Relaxed structures from a DFT study of Ti at the Σ3 (111)[1-10] symmetric tilt grain boundary in fcc Cu

They can include metastable forms and reference structures, such as a clean host or a free molecule. Learned potentials proposed many of the starting structures, and made any amorphous part.

A periodic cell (Cu143Ti), relaxed in r2SCAN with the first 12 atoms held:
144
Lattice="7.5851 -4.3793 0 7.5851 4.3793 0 0 0 24.7719" pbc="T T T"
Cu 5.057 -2.19 0
Cu 7.585 -2.19 0
Cu 10.113 -2.19 0
Cu 1.264 0 0
Cu 3.793 0 0
Cu 6.321 0 0
Cu 8.849 0 0
Cu 11.378 0 0
Cu 13.906 0 0
Cu 5.057 2.19 0
Cu 7.585 2.19 0
Cu 10.113 2.19 0
Cu 6.316 -2.916 2.066
Cu 8.843 -2.916 2.065
Cu 2.523 -0.727 2.065
Cu 5.048 -0.725 2.062
Cu 7.579 -0.727 2.065
Cu 10.107 -0.729 2.063
Cu 12.636 -0.727 2.065
Cu 3.788 1.463 2.065
Cu 6.314 1.463 2.064
Cu 8.843 1.464 2.065
Cu 11.371 1.464 2.064
Cu 7.581 3.654 2.063
Cu 7.574 -3.642 4.126
Cu 3.781 -1.455 4.125
Cu 8.837 -1.454 4.126
Cu 11.368 -1.453 4.125
Cu 6.303 -1.45 4.119
Cu 2.518 0.736 4.118
Cu 5.046 0.737 4.125
Cu 7.574 0.736 4.125
Cu 10.103 0.728 4.119
Cu 12.631 0.736 4.125
Cu 6.317 2.929 4.119
Cu 8.839 2.924 4.125
Cu 5.038 -2.179 6.191
Cu 7.554 -2.172 6.172
Cu 10.098 -2.182 6.179
Cu 1.25 0.009 6.179
Cu 3.777 0.009 6.178
Cu 6.302 0.011 6.191
Cu 8.833 0.003 6.191
Cu 11.362 0.004 6.191
Cu 13.895 0.012 6.191
Cu 5.056 2.207 6.172
Cu 7.574 2.2 6.191
Cu 10.098 2.181 6.172
Cu 8.811 -2.897 8.223
Cu 2.51 -0.743 8.222
Cu 3.795 1.482 8.222
Cu 6.293 -2.902 8.252
Cu 5.029 -0.714 8.259
Cu 7.556 -0.715 8.252
Cu 10.094 -0.733 8.258
Cu 12.635 -0.715 8.252
Cu 6.312 1.478 8.25
Cu 8.832 1.458 8.252
Cu 11.357 1.458 8.25
Cu 7.577 3.667 8.258
Cu 7.527 -3.637 10.325
Cu 3.786 -1.478 10.32
Cu 6.298 -1.447 10.322
Cu 8.809 -1.416 10.325
Cu 11.374 -1.415 10.322
Ti 2.505 0.743 10.332
Cu 5.069 0.744 10.32
Cu 7.561 0.742 10.32
Cu 10.091 0.743 10.322
Cu 12.62 0.744 10.32
Cu 6.298 2.932 10.322
Cu 8.808 2.9 10.322
Cu 5.039 -2.179 12.396
Cu 7.568 -2.18 12.396
Cu 10.086 -2.145 12.429
Cu 1.212 0.002 12.429
Cu 3.788 0.002 12.428
Cu 6.302 0.009 12.396
Cu 8.822 0.027 12.397
Cu 11.351 0.027 12.396
Cu 13.869 0.01 12.397
Cu 5.018 2.197 12.395
Cu 7.548 2.199 12.396
Cu 10.087 2.219 12.395
Cu 7.555 -3.633 14.479
Cu 3.772 -1.456 14.477
Cu 6.296 -1.446 14.461
Cu 8.82 -1.442 14.48
Cu 11.363 -1.442 14.477
Cu 2.508 0.742 14.469
Cu 5.043 0.745 14.477
Cu 7.563 0.742 14.462
Cu 10.092 0.739 14.461
Cu 12.62 0.743 14.462
Cu 6.302 2.934 14.461
Cu 8.826 2.923 14.477
Cu 6.3 -2.906 16.529
Cu 8.833 -2.91 16.529
Cu 2.512 -0.721 16.528
Cu 5.038 -0.719 16.527
Cu 7.564 -0.719 16.529
Cu 10.097 -0.722 16.53
Cu 12.63 -0.717 16.529
Cu 3.777 1.47 16.528
Cu 6.308 1.473 16.529
Cu 8.832 1.464 16.529
Cu 11.36 1.464 16.529
Cu 7.57 3.66 16.53
Cu 5.04 -2.18 18.589
Cu 7.571 -2.182 18.589
Cu 10.1 -2.182 18.589
Cu 1.25 0.008 18.589
Cu 3.778 0.008 18.588
Cu 6.304 0.01 18.589
Cu 8.835 0.006 18.59
Cu 11.363 0.007 18.59
Cu 13.893 0.01 18.59
Cu 5.042 2.199 18.587
Cu 7.572 2.199 18.59
Cu 10.098 2.197 18.587
Cu 7.575 -3.643 20.65
Cu 3.78 -1.453 20.65
Cu 6.31 -1.453 20.649
Cu 8.839 -1.454 20.65
Cu 11.366 -1.454 20.649
Cu 2.517 0.736 20.647
Cu 5.045 0.737 20.65
Cu 7.574 0.737 20.647
Cu 12.63 0.736 20.647
Cu 8.838 2.926 20.649
Cu 10.102 0.736 20.651
Cu 6.31 2.926 20.651
Cu 6.314 -2.917 22.707
Cu 8.844 -2.916 22.707
Cu 2.522 -0.725 22.708
Cu 5.05 -0.726 22.708
Cu 7.58 -0.726 22.707
Cu 10.107 -0.727 22.709
Cu 12.635 -0.726 22.707
Cu 3.785 1.463 22.708
Cu 6.315 1.463 22.709
Cu 8.842 1.464 22.708
Cu 11.372 1.464 22.709
Cu 7.58 3.653 22.708

A periodic cell (Cu143Ti), relaxed in r2SCAN with the first 12 atoms held:
144
Lattice="7.5851 -4.3793 0 7.5851 4.3793 0 0 0 24.7719" pbc="T T T"
Cu 5.057 -2.19 0
Cu 7.585 -2.19 0
Cu 10.113 -2.19 0
Cu 1.264 0 0
Cu 3.793 0 0
Cu 6.321 0 0
Cu 8.849 0 0
Cu 11.378 0 0
Cu 13.906 0 0
Cu 5.057 2.19 0
Cu 7.585 2.19 0
Cu 10.113 2.19 0
Cu 6.316 -2.917 2.062
Cu 8.844 -2.917 2.064
Cu 2.522 -0.726 2.064
Cu 5.052 -0.727 2.065
Cu 7.58 -0.726 2.065
Cu 10.108 -0.726 2.065
Cu 12.636 -0.728 2.065
Cu 3.787 1.463 2.062
Cu 6.315 1.463 2.065
Cu 8.844 1.463 2.062
Cu 11.373 1.463 2.065
Cu 7.58 3.652 2.064
Cu 7.574 -3.643 4.122
Cu 3.78 -1.452 4.121
Cu 6.311 -1.455 4.124
Cu 8.839 -1.456 4.122
Cu 11.367 -1.454 4.124
Cu 2.519 0.736 4.123
Cu 5.046 0.736 4.123
Cu 7.575 0.736 4.124
Cu 10.103 0.736 4.123
Cu 12.632 0.736 4.124
Cu 6.312 2.927 4.122
Cu 8.839 2.924 4.123
Cu 5.035 -2.177 6.178
Cu 7.569 -2.181 6.184
Cu 10.101 -2.181 6.184
Cu 1.25 0.008 6.176
Cu 3.779 0.01 6.184
Cu 6.306 0.008 6.187
Cu 8.835 0.001 6.178
Cu 11.363 0.009 6.187
Cu 13.891 0.01 6.184
Cu 5.049 2.201 6.178
Cu 7.571 2.196 6.184
Cu 10.098 2.196 6.184
Cu 6.287 -2.9 8.23
Cu 8.831 -2.909 8.235
Cu 2.51 -0.719 8.235
Cu 3.789 1.48 8.231
Cu 8.83 1.453 8.231
Cu 7.567 3.66 8.235
Cu 5.032 -0.717 8.251
Cu 7.566 -0.726 8.252
Cu 10.095 -0.725 8.252
Cu 12.629 -0.715 8.252
Cu 6.307 1.474 8.252
Cu 11.354 1.474 8.251
Cu 7.542 -3.625 10.274
Cu 8.825 -1.467 10.323
Cu 3.753 -1.437 10.324
Cu 6.282 -1.442 10.309
Cu 11.37 -1.441 10.309
Cu 7.565 0.727 10.309
Cu 10.086 0.728 10.308
Cu 2.525 0.755 10.276
Cu 5.045 0.754 10.308
Cu 12.607 0.755 10.309
Cu 6.314 2.944 10.323
Cu 8.826 2.91 10.276
Cu 5.019 -2.167 12.387
Cu 7.526 -2.149 12.388
Cu 10.117 -2.148 12.387
Ti 1.236 0.017 12.386
Cu 3.799 0.032 12.385
Cu 6.292 0.015 12.386
Cu 8.821 0.005 12.386
Cu 11.35 0.018 12.386
Cu 13.842 0.031 12.388
Cu 5.039 2.212 12.386
Cu 7.55 2.166 12.387
Cu 10.089 2.168 12.385
Cu 8.826 -1.466 14.45
Cu 3.752 -1.436 14.448
Cu 6.315 2.943 14.45
Cu 7.541 -3.624 14.499
Cu 6.282 -1.442 14.464
Cu 11.37 -1.441 14.463
Cu 7.566 0.727 14.463
Cu 10.087 0.728 14.463
Cu 2.525 0.754 14.496
Cu 5.045 0.754 14.463
Cu 12.607 0.755 14.464
Cu 8.827 2.91 14.496
Cu 6.287 -2.9 16.545
Cu 8.832 -2.909 16.538
Cu 2.51 -0.719 16.537
Cu 5.033 -0.717 16.521
Cu 7.566 -0.727 16.521
Cu 10.095 -0.724 16.52
Cu 12.63 -0.715 16.521
Cu 3.789 1.48 16.541
Cu 6.307 1.473 16.52
Cu 8.83 1.452 16.541
Cu 11.354 1.474 16.521
Cu 7.567 3.659 16.537
Cu 5.035 -2.177 18.595
Cu 7.569 -2.181 18.589
Cu 10.101 -2.18 18.588
Cu 1.25 0.008 18.596
Cu 3.778 0.011 18.587
Cu 6.306 0.008 18.585
Cu 8.834 0.001 18.594
Cu 11.363 0.009 18.585
Cu 13.891 0.009 18.589
Cu 5.048 2.203 18.594
Cu 7.57 2.196 18.588
Cu 10.097 2.197 18.587
Cu 7.574 -3.643 20.65
Cu 6.31 -1.454 20.649
Cu 11.366 -1.453 20.649
Cu 2.518 0.738 20.649
Cu 5.044 0.737 20.648
Cu 7.574 0.737 20.649
Cu 10.101 0.737 20.648
Cu 12.631 0.736 20.649
Cu 8.838 2.925 20.649
Cu 3.778 -1.451 20.651
Cu 8.838 -1.455 20.651
Cu 6.312 2.927 20.651
Cu 6.315 -2.916 22.71
Cu 8.843 -2.916 22.708
Cu 2.521 -0.725 22.708
Cu 5.051 -0.727 22.707
Cu 7.58 -0.725 22.707
Cu 10.107 -0.726 22.707
Cu 12.635 -0.727 22.707
Cu 3.786 1.464 22.71
Cu 6.314 1.464 22.707
Cu 8.843 1.464 22.71
Cu 11.372 1.463 22.707
Cu 7.579 3.653 22.708

A slab (Cu143Ti), relaxed in r2SCAN with the first 12 atoms held:
144
Lattice="7.5851 -4.3793 0 7.5851 4.3793 0 0 0 35.64" pbc="T T F"
Cu 5.057 -2.19 18.85
Cu 7.586 -2.19 18.85
Cu 10.114 -2.19 18.85
Cu 1.265 0 18.85
Cu 3.793 0 18.85
Cu 6.322 0 18.85
Cu 8.85 0 18.85
Cu 11.378 0 18.85
Cu 13.907 0 18.85
Cu 5.057 2.189 18.85
Cu 7.586 2.189 18.85
Cu 10.114 2.189 18.85
Cu 1.261 0.024 6.349
Cu 7.562 2.18 6.349
Cu 10.131 2.179 6.349
Cu 5.073 -2.202 6.465
Cu 7.584 -2.165 6.465
Cu 10.109 -2.166 6.467
Cu 3.777 -0.006 6.472
Cu 6.298 -0.008 6.467
Cu 8.846 0.016 6.472
Cu 11.396 -0.009 6.465
Cu 13.915 -0.005 6.469
Cu 5.035 2.178 6.465
Ti 8.847 2.92 8.396
Cu 7.57 -3.617 8.506
Cu 3.823 -1.465 8.507
Cu 6.318 -1.458 8.527
Cu 8.846 -1.454 8.515
Cu 11.375 -1.458 8.527
Cu 5.05 0.729 8.515
Cu 7.561 0.706 8.508
Cu 10.133 0.706 8.507
Cu 12.643 0.729 8.515
Cu 2.537 0.763 8.508
Cu 6.285 2.917 8.506
Cu 6.313 -2.917 10.583
Cu 8.849 -2.928 10.573
Cu 2.537 -0.725 10.584
Cu 5.061 -0.724 10.583
Cu 7.588 -0.736 10.584
Cu 10.11 -0.737 10.583
Cu 12.636 -0.724 10.583
Cu 8.849 1.45 10.584
Cu 3.799 1.461 10.584
Cu 6.328 1.464 10.573
Cu 11.37 1.464 10.572
Cu 7.574 3.655 10.584
Cu 5.05 -2.186 12.645
Cu 7.581 -2.192 12.645
Cu 10.109 -2.191 12.645
Cu 1.26 0 12.646
Cu 6.32 0.004 12.645
Cu 11.371 0.003 12.645
Cu 5.056 2.194 12.645
Cu 7.583 2.192 12.646
Cu 10.109 2.192 12.646
Cu 3.796 0.007 12.656
Cu 8.845 -0.007 12.656
Cu 13.895 0.006 12.657
Cu 7.583 -3.648 14.712
Cu 3.79 -1.458 14.712
Cu 6.319 -1.458 14.715
Cu 8.847 -1.463 14.72
Cu 11.375 -1.459 14.715
Cu 2.526 0.731 14.713
Cu 5.058 0.733 14.72
Cu 7.583 0.731 14.713
Cu 10.111 0.732 14.712
Cu 12.635 0.734 14.719
Cu 6.319 2.921 14.712
Cu 8.847 2.921 14.715
Cu 6.319 -2.919 16.779
Cu 8.846 -2.92 16.78
Cu 2.526 -0.728 16.777
Cu 5.053 -0.729 16.779
Cu 7.582 -0.727 16.779
Cu 10.111 -0.727 16.779
Cu 12.64 -0.729 16.779
Cu 3.789 1.461 16.779
Cu 6.319 1.462 16.78
Cu 8.847 1.461 16.777
Cu 11.373 1.462 16.78
Cu 7.582 3.651 16.778
Cu 6.323 -2.92 20.92
Cu 8.851 -2.92 20.92
Cu 2.529 -0.731 20.921
Cu 5.058 -0.731 20.92
Cu 7.586 -0.73 20.92
Cu 10.115 -0.73 20.92
Cu 12.643 -0.731 20.919
Cu 3.793 1.46 20.92
Cu 6.323 1.46 20.92
Cu 8.851 1.46 20.921
Cu 11.379 1.46 20.92
Cu 7.587 3.649 20.921
Cu 7.587 -3.65 22.986
Cu 3.794 -1.46 22.986
Cu 6.323 -1.46 22.987
Cu 8.851 -1.46 22.984
Cu 11.38 -1.46 22.987
Cu 2.53 0.729 22.986
Cu 5.059 0.729 22.984
Cu 7.587 0.729 22.986
Cu 10.115 0.73 22.986
Cu 12.643 0.73 22.984
Cu 6.323 2.919 22.986
Cu 8.851 2.919 22.987
Cu 5.058 -2.19 25.051
Cu 7.587 -2.189 25.052
Cu 10.114 -2.19 25.052
Cu 1.265 0 25.052
Cu 3.794 0.001 25.051
Cu 6.322 0.001 25.052
Cu 8.85 0 25.051
Cu 11.379 0 25.051
Cu 13.907 0.001 25.051
Cu 5.058 2.189 25.052
Cu 7.586 2.19 25.052
Cu 10.115 2.19 25.051
Cu 6.32 -2.918 27.111
Cu 8.849 -2.918 27.111
Cu 2.528 -0.728 27.11
Cu 5.056 -0.728 27.111
Cu 7.585 -0.728 27.111
Cu 10.113 -0.729 27.111
Cu 12.641 -0.728 27.111
Cu 3.792 1.461 27.111
Cu 6.32 1.461 27.111
Cu 8.848 1.461 27.11
Cu 11.377 1.461 27.111
Cu 7.584 3.651 27.11
Cu 7.587 -3.649 29.153
Cu 3.794 -1.46 29.153
Cu 6.322 -1.46 29.153
Cu 8.851 -1.46 29.153
Cu 11.379 -1.46 29.153
Cu 2.53 0.73 29.153
Cu 5.058 0.73 29.153
Cu 7.587 0.73 29.153
Cu 10.115 0.73 29.153
Cu 12.643 0.73 29.153
Cu 6.322 2.92 29.153
Cu 8.851 2.92 29.152

A slab (Cu143Ti, net moment 0.8 μB), relaxed in r2SCAN with the first 12 atoms held:
144
Lattice="7.5851 -4.3793 0 7.5851 4.3793 0 0 0 35.64" pbc="T T F"
Cu 5.057 -2.19 18.85
Cu 7.586 -2.19 18.85
Cu 10.114 -2.19 18.85
Cu 1.265 0 18.85
Cu 3.793 0 18.85
Cu 6.322 0 18.85
Cu 8.85 0 18.85
Cu 11.378 0 18.85
Cu 13.907 0 18.85
Cu 5.057 2.189 18.85
Cu 7.586 2.189 18.85
Cu 10.114 2.189 18.85
Cu 5.053 -2.187 6.481
Cu 7.582 -2.187 6.481
Cu 10.11 -2.187 6.481
Cu 1.261 0.003 6.481
Cu 3.789 0.002 6.481
Cu 6.318 0.002 6.481
Cu 8.846 0.002 6.481
Cu 11.374 0.002 6.481
Cu 13.903 0.003 6.481
Cu 5.053 2.192 6.481
Cu 7.582 2.192 6.481
Cu 10.11 2.192 6.481
Cu 7.581 -3.646 8.523
Cu 3.788 -1.457 8.523
Cu 6.317 -1.457 8.523
Cu 8.845 -1.457 8.523
Cu 11.373 -1.457 8.523
Cu 2.524 0.733 8.524
Cu 5.052 0.733 8.523
Cu 7.581 0.733 8.523
Cu 10.109 0.733 8.523
Cu 12.638 0.733 8.523
Cu 6.317 2.923 8.523
Cu 8.845 2.923 8.523
Cu 6.32 -2.918 10.582
Cu 8.848 -2.918 10.583
Cu 2.527 -0.729 10.583
Cu 5.056 -0.729 10.582
Cu 7.584 -0.729 10.582
Cu 10.112 -0.729 10.582
Cu 12.641 -0.729 10.582
Cu 3.792 1.461 10.583
Cu 6.32 1.461 10.582
Cu 8.848 1.461 10.582
Cu 11.377 1.461 10.582
Cu 7.584 3.651 10.582
Cu 5.055 -2.188 12.648
Cu 7.583 -2.188 12.648
Cu 10.112 -2.188 12.648
Cu 1.263 0.001 12.648
Cu 3.791 0.001 12.648
Cu 6.319 0.001 12.648
Cu 8.848 0.002 12.648
Cu 11.376 0.002 12.648
Cu 13.904 0.001 12.648
Cu 5.055 2.191 12.648
Cu 7.583 2.191 12.648
Cu 10.112 2.191 12.648
Cu 7.582 -3.648 14.714
Cu 3.79 -1.458 14.714
Cu 6.318 -1.458 14.715
Cu 8.847 -1.458 14.714
Cu 11.375 -1.458 14.714
Cu 2.526 0.732 14.714
Cu 5.054 0.732 14.714
Cu 7.582 0.732 14.715
Cu 10.111 0.732 14.716
Cu 12.639 0.732 14.715
Cu 6.318 2.921 14.716
Cu 8.847 2.921 14.714
Cu 6.318 -2.918 16.78
Cu 8.847 -2.918 16.779
Cu 2.526 -0.728 16.779
Cu 5.054 -0.728 16.78
Cu 7.583 -0.728 16.78
Cu 10.111 -0.728 16.779
Cu 12.639 -0.728 16.78
Cu 3.79 1.461 16.778
Cu 6.318 1.461 16.78
Cu 8.846 1.462 16.779
Cu 11.375 1.462 16.779
Cu 7.582 3.651 16.779
Cu 6.323 -2.92 20.92
Cu 8.851 -2.92 20.921
Cu 2.529 -0.729 20.921
Cu 5.056 -0.729 20.92
Cu 7.587 -0.731 20.92
Cu 10.114 -0.731 20.92
Cu 12.641 -0.731 20.92
Cu 3.792 1.459 20.921
Cu 6.32 1.459 20.92
Cu 8.85 1.461 20.92
Cu 11.378 1.461 20.92
Cu 7.587 3.65 20.92
Cu 7.586 -3.648 22.988
Cu 3.79 -1.459 22.987
Cu 6.318 -1.458 22.982
Cu 8.849 -1.46 22.988
Cu 11.378 -1.46 22.987
Cu 2.528 0.73 22.989
Cu 5.055 0.732 22.987
Cu 7.585 0.731 22.984
Cu 10.113 0.728 22.982
Cu 12.641 0.73 22.984
Cu 6.323 2.922 22.982
Cu 8.85 2.92 22.987
Cu 5.053 -2.187 25.049
Cu 6.317 0.002 25.049
Cu 8.849 -0.005 25.05
Cu 11.378 -0.003 25.05
Cu 13.91 0.003 25.05
Cu 7.588 2.191 25.05
Cu 7.581 -2.187 25.051
Cu 10.114 -2.19 25.052
Cu 1.265 0 25.052
Cu 3.792 0 25.052
Cu 5.061 2.193 25.052
Cu 10.113 2.185 25.051
Cu 6.311 -2.911 27.11
Cu 8.852 -2.921 27.124
Cu 2.527 -0.725 27.125
Cu 5.048 -0.725 27.114
Cu 7.573 -0.725 27.11
Cu 10.113 -0.738 27.113
Cu 12.652 -0.726 27.109
Cu 8.852 1.449 27.109
Cu 11.374 1.449 27.11
Cu 3.788 1.458 27.125
Cu 6.329 1.469 27.11
Cu 7.592 3.655 27.113
Cu 7.545 -3.651 29.165
Cu 3.815 -1.494 29.166
Cu 6.322 -1.46 29.176
Cu 8.831 -1.424 29.165
Cu 11.397 -1.424 29.166
Cu 5.098 0.728 29.166
Cu 7.586 0.73 29.169
Cu 10.114 0.73 29.174
Cu 12.643 0.729 29.169
Cu 6.321 2.919 29.174
Cu 8.828 2.885 29.166
Ti 2.53 0.73 29.34
